Relaxed structures from a DFT study of P on C's site next to interstitial C in SiC (P63mc); 4H polytype

They can include metastable forms, forms that only their symmetry keeps from distorting, and reference structures, such as a clean host or a free molecule. Many lattices were held, and may come from another functional. Learned potentials proposed many of the starting structures, and made any amorphous part.

A supercell with the defect (48 C, 1 P and 48 Si atoms, charge +1), relaxed in r2SCAN:
97
Lattice="9.2337 5.3311 0 -9.2337 5.3311 0 0 5.3311 10.0772" pbc="T T T"
Si 1.547 2.659 0.015
Si -6.153 5.324 0.012
Si 3.068 5.326 0.002
Si -0.007 5.351 0.001
C 6.114 5.219 1.831
C 4.476 8.004 1.821
C 1.614 2.669 1.899
C -6.135 5.311 1.902
C 3.071 5.323 1.898
C -3.086 5.361 1.898
C 0.043 5.4 1.889
C -4.616 7.969 1.869
C -1.551 8.006 1.885
C 1.512 8.007 1.867
C 0.032 10.61 1.895
P -1.582 2.624 2.123
Si -4.589 4.412 2.545
Si 1.544 4.445 2.543
Si 4.573 4.367 2.526
Si 5.69 6.856 2.486
Si -6.104 7.081 2.527
Si -3.089 7.133 2.525
Si 2.981 7.1 2.522
Si 0.003 7.164 2.525
Si 1.57 9.742 2.529
Si -1.538 9.773 2.528
Si 0.258 1.646 2.603
Si -1.5 4.716 2.623
C 6.739 7.814 3.722
C 5.756 6.867 4.297
C 1.548 4.445 4.431
C -6.112 7.082 4.417
C -3.076 7.118 4.419
C 2.963 7.105 4.417
C 0.002 7.183 4.418
C -4.657 9.705 4.418
C 4.63 9.747 4.431
C -1.538 9.797 4.416
C 1.549 9.783 4.422
C -1.428 4.648 4.48
C 0.157 12.425 4.461
Si 3.07 5.33 5.042
Si -1.546 8.013 5.044
Si 4.476 7.978 5.044
Si 7.966 8.181 4.978
Si 3.088 10.654 5.046
Si -3.067 5.345 5.058
Si 0.083 5.444 5.08
Si -7.6 8.001 5.07
Si -4.616 7.965 5.052
Si 1.504 8.033 5.062
Si -3.124 10.563 5.051
Si 0.017 10.664 5.066
C -1.539 13.332 6.842
C -4.625 7.99 6.934
C -1.547 7.999 6.94
C 4.593 7.986 6.92
C -6.158 10.667 6.928
C -3.089 10.655 6.926
C 0 10.658 6.943
C 3.074 10.66 6.93
C 6.148 10.664 6.93
C 1.553 13.332 6.94
C 0.026 5.355 6.951
C 1.529 8.008 6.951
Si -1.539 6.209 7.541
Si -3.099 8.886 7.548
Si 6.145 8.875 7.507
Si -1.544 11.555 7.524
Si 0.008 14.228 7.543
Si 1.552 6.234 7.583
Si -6.159 8.897 7.559
Si -0.007 8.889 7.57
Si 3.068 8.892 7.569
Si -4.626 11.546 7.557
Si 4.607 11.547 7.557
Si 1.542 11.553 7.562
C -1.552 6.186 9.439
C -6.182 8.895 9.437
C -3.116 8.891 9.443
C 6.147 8.859 9.406
C 4.604 11.542 9.447
C -1.546 11.556 9.433
C -0.016 14.215 9.436
C 1.542 6.222 9.474
C -0.016 8.883 9.493
C 3.07 8.885 9.458
C -4.623 11.541 9.45
C 1.535 11.549 9.452
Si -1.588 7.968 9.924
Si 6.133 10.62 10.028
Si 4.565 13.324 10.035
Si 4.612 7.983 10.058
Si -3.079 10.671 10.073
Si -1.551 13.328 10.063
Si 1.524 13.329 10.059
Si 0.008 15.986 10.075

A supercell with the defect (48 C, 1 P and 48 Si atoms, charge +1), relaxed in HSE06:
97
Lattice="9.2337 5.3311 0 -9.2337 5.3311 0 0 5.3311 10.0772" pbc="T T T"
Si 1.546 2.658 0.016
Si -6.152 5.324 0.013
Si 3.068 5.326 0.002
Si -0.008 5.351 0.002
C 6.118 5.22 1.829
C 4.474 8.004 1.818
C 1.617 2.669 1.9
C -6.132 5.31 1.904
C 3.074 5.324 1.899
C -3.083 5.36 1.898
C 0.046 5.402 1.89
C -4.614 7.969 1.868
C -1.55 8.006 1.885
C 1.512 8.008 1.866
C 0.034 10.609 1.895
P -1.572 2.626 2.126
Si -4.583 4.408 2.547
Si 1.546 4.445 2.544
Si 4.575 4.365 2.527
Si 5.67 6.845 2.491
Si -6.101 7.08 2.527
Si -3.088 7.133 2.525
Si 2.978 7.101 2.523
Si 0.004 7.166 2.526
Si 1.572 9.741 2.529
Si -1.536 9.773 2.529
Si 0.266 1.643 2.607
Si -1.498 4.718 2.627
C 6.738 7.814 3.701
C 5.754 6.868 4.291
C 1.549 4.445 4.432
C -6.113 7.082 4.417
C -3.075 7.118 4.419
C 2.963 7.105 4.418
C 0.002 7.184 4.419
C -4.656 9.705 4.418
C 4.631 9.747 4.432
C -1.537 9.796 4.417
C 1.55 9.784 4.422
C -1.426 4.65 4.481
C 0.154 12.425 4.462
Si 3.071 5.331 5.041
Si -1.546 8.013 5.045
Si 4.478 7.977 5.045
Si 7.958 8.182 4.97
Si -3.124 10.565 5.048
Si 3.089 10.654 5.046
Si -3.066 5.344 5.057
Si 0.085 5.445 5.081
Si -7.601 8.002 5.07
Si -4.616 7.965 5.052
Si 1.504 8.034 5.063
Si 0.017 10.663 5.068
C -1.541 13.332 6.839
C -4.626 7.99 6.934
C -1.548 8 6.942
C 4.592 7.986 6.922
C -6.158 10.668 6.927
C -3.089 10.656 6.925
C -0.001 10.657 6.945
C 3.074 10.66 6.931
C 6.148 10.664 6.931
C 1.552 13.332 6.941
C 0.026 5.355 6.952
C 1.528 8.008 6.954
Si -1.539 6.208 7.541
Si -3.1 8.888 7.547
Si 6.145 8.875 7.507
Si -1.545 11.556 7.523
Si 0.006 14.227 7.54
Si 1.552 6.234 7.584
Si -6.16 8.897 7.558
Si -0.008 8.889 7.574
Si 3.068 8.893 7.569
Si -4.626 11.546 7.557
Si 4.606 11.547 7.557
Si 1.542 11.553 7.562
C -1.552 6.186 9.439
C -6.183 8.895 9.435
C -3.12 8.892 9.442
C 6.147 8.859 9.405
C 4.604 11.542 9.446
C -1.546 11.557 9.433
C -0.018 14.215 9.435
C 1.543 6.222 9.475
C -0.019 8.881 9.498
C 3.069 8.886 9.459
C -4.623 11.541 9.451
C 1.534 11.548 9.452
Si -1.596 7.967 9.921
Si 6.133 10.62 10.026
Si 4.563 13.324 10.032
Si 4.612 7.984 10.057
Si -3.079 10.672 10.073
Si -1.551 13.328 10.063
Si 1.523 13.33 10.058
Si 0.008 15.985 10.074

A supercell with the defect (48 C, 1 P and 48 Si atoms, charge +1), relaxed in PBEsol:
97
Lattice="9.2337 5.3311 0 -9.2337 5.3311 0 0 5.3311 10.0772" pbc="T T T"
Si 1.546 2.659 0.016
Si -6.152 5.324 0.015
Si 3.069 5.326 0.003
Si -0.007 5.35 0.001
C 6.121 5.207 1.828
C 4.47 8.008 1.817
C 1.615 2.671 1.9
C -6.131 5.308 1.905
C 3.075 5.323 1.899
C -3.085 5.36 1.896
C 0.048 5.4 1.888
C -4.615 7.968 1.867
C -1.551 8.003 1.885
C 1.511 8.007 1.865
C 0.034 10.604 1.893
P -1.585 2.62 2.118
Si -4.581 4.408 2.549
Si 1.545 4.444 2.544
Si 4.574 4.364 2.528
Si 5.675 6.843 2.474
Si -6.103 7.078 2.528
Si -3.088 7.132 2.526
Si 2.979 7.099 2.523
Si 0.003 7.164 2.526
Si 1.574 9.74 2.53
Si -1.533 9.769 2.529
Si 0.262 1.641 2.602
Si -1.499 4.718 2.625
C 6.725 7.839 3.713
C 5.762 6.878 4.293
C 1.548 4.443 4.431
C -6.112 7.083 4.416
C -3.076 7.118 4.419
C 2.961 7.104 4.416
C 0.001 7.184 4.418
C -4.654 9.71 4.417
C 4.63 9.748 4.434
C -1.535 9.795 4.417
C 1.55 9.785 4.422
C -1.429 4.65 4.482
C 0.152 12.421 4.46
Si 3.072 5.332 5.04
Si -1.547 8.012 5.045
Si 4.473 7.981 5.047
Si 7.967 8.183 4.98
Si 3.088 10.656 5.047
Si -3.069 5.345 5.058
Si 0.089 5.447 5.082
Si -7.6 8.002 5.069
Si -4.615 7.967 5.052
Si 1.502 8.035 5.065
Si -3.119 10.568 5.051
Si 0.017 10.66 5.068
C -1.541 13.331 6.841
C -4.626 7.99 6.935
C -1.548 8 6.942
C 4.592 7.986 6.922
C -6.159 10.668 6.926
C -3.088 10.658 6.926
C -0.001 10.658 6.945
C 3.074 10.661 6.931
C 6.147 10.664 6.932
C 1.551 13.332 6.94
C 0.027 5.354 6.953
C 1.528 8.008 6.954
Si -1.54 6.208 7.54
Si -3.1 8.889 7.548
Si 6.144 8.875 7.507
Si -1.544 11.556 7.526
Si 0.006 14.227 7.542
Si 1.553 6.234 7.585
Si -6.16 8.898 7.557
Si -0.007 8.889 7.574
Si 3.068 8.894 7.57
Si -4.626 11.546 7.558
Si 4.606 11.547 7.558
Si 1.541 11.553 7.562
C -1.551 6.184 9.439
C -6.184 8.896 9.434
C -3.119 8.893 9.442
C 6.147 8.856 9.404
C 4.605 11.542 9.448
C -1.545 11.556 9.433
C -0.018 14.214 9.435
C 1.544 6.222 9.476
C -0.015 8.883 9.496
C 3.07 8.886 9.459
C -4.623 11.54 9.451
C 1.536 11.548 9.452
Si -1.59 7.968 9.92
Si 6.136 10.618 10.024
Si 4.564 13.325 10.03
Si 4.612 7.983 10.057
Si -3.078 10.671 10.074
Si -1.551 13.326 10.065
Si 1.524 13.329 10.058
Si 0.008 15.985 10.075

A supercell with the defect (48 C, 1 P and 48 Si atoms, charge +1), relaxed in RPBE:
97
Lattice="9.2337 5.3311 0 -9.2337 5.3311 0 0 5.3311 10.0772" pbc="T T T"
Si 1.546 2.659 0.014
Si -6.152 5.324 0.015
Si -0.006 5.35 0.001
Si 3.069 5.326 0.002
C 6.122 5.208 1.829
C 4.471 8.008 1.816
C 1.613 2.67 1.899
C -6.131 5.308 1.905
C 3.074 5.322 1.898
C -3.086 5.359 1.896
C 0.046 5.397 1.888
C -4.616 7.968 1.868
C -1.551 8.002 1.885
C 1.512 8.005 1.866
C 0.033 10.604 1.893
P -1.584 2.619 2.108
Si 1.544 4.443 2.544
Si 4.575 4.366 2.528
Si 5.683 6.848 2.476
Si -6.105 7.078 2.528
Si -3.089 7.131 2.526
Si 2.982 7.098 2.522
Si 0.003 7.162 2.525
Si 1.574 9.74 2.529
Si -1.533 9.767 2.528
Si 0.258 1.64 2.602
Si -4.58 4.407 2.55
Si -1.501 4.713 2.626
C 6.708 7.863 3.723
C 5.761 6.874 4.297
C 1.548 4.443 4.43
C -6.114 7.084 4.416
C -3.077 7.118 4.419
C 2.961 7.104 4.416
C 0.001 7.184 4.417
C -4.654 9.71 4.418
C 4.628 9.75 4.435
C -1.534 9.794 4.417
C 1.55 9.786 4.422
C -1.428 4.654 4.484
C 0.148 12.421 4.46
Si 3.072 5.331 5.04
Si -1.547 8.011 5.045
Si 4.472 7.981 5.046
Si 7.966 8.185 4.98
Si 3.087 10.656 5.047
Si -3.07 5.345 5.058
Si 0.091 5.447 5.083
Si -7.603 8.002 5.069
Si -4.616 7.967 5.052
Si 1.503 8.035 5.064
Si -3.117 10.566 5.053
Si 0.016 10.66 5.067
C -1.541 13.332 6.842
C -4.626 7.99 6.935
C -1.547 7.999 6.942
C 4.593 7.985 6.921
C -6.158 10.668 6.927
C -3.087 10.657 6.927
C 0 10.658 6.944
C 3.074 10.661 6.932
C 6.147 10.664 6.932
C 1.55 13.331 6.941
C 0.027 5.354 6.954
C 1.529 8.007 6.953
Si -1.539 6.208 7.541
Si -3.099 8.888 7.548
Si 6.145 8.875 7.508
Si -1.543 11.556 7.526
Si 0.006 14.227 7.542
Si 1.554 6.234 7.585
Si -6.16 8.898 7.557
Si -0.006 8.889 7.572
Si 3.069 8.893 7.57
Si -4.626 11.546 7.558
Si 4.607 11.547 7.558
Si 1.542 11.553 7.563
C -1.55 6.183 9.439
C -6.184 8.896 9.434
C -3.118 8.893 9.442
C 6.147 8.856 9.404
C 4.606 11.542 9.448
C -1.545 11.555 9.433
C -0.018 14.214 9.435
C 1.544 6.222 9.476
C -0.014 8.883 9.492
C 3.07 8.885 9.458
C -4.623 11.54 9.45
C 1.536 11.548 9.452
Si -1.587 7.968 9.917
Si 6.136 10.618 10.025
Si 4.565 13.325 10.03
Si 4.612 7.983 10.057
Si -3.078 10.671 10.073
Si -1.55 13.326 10.064
Si 1.524 13.329 10.058
Si 0.009 15.984 10.074
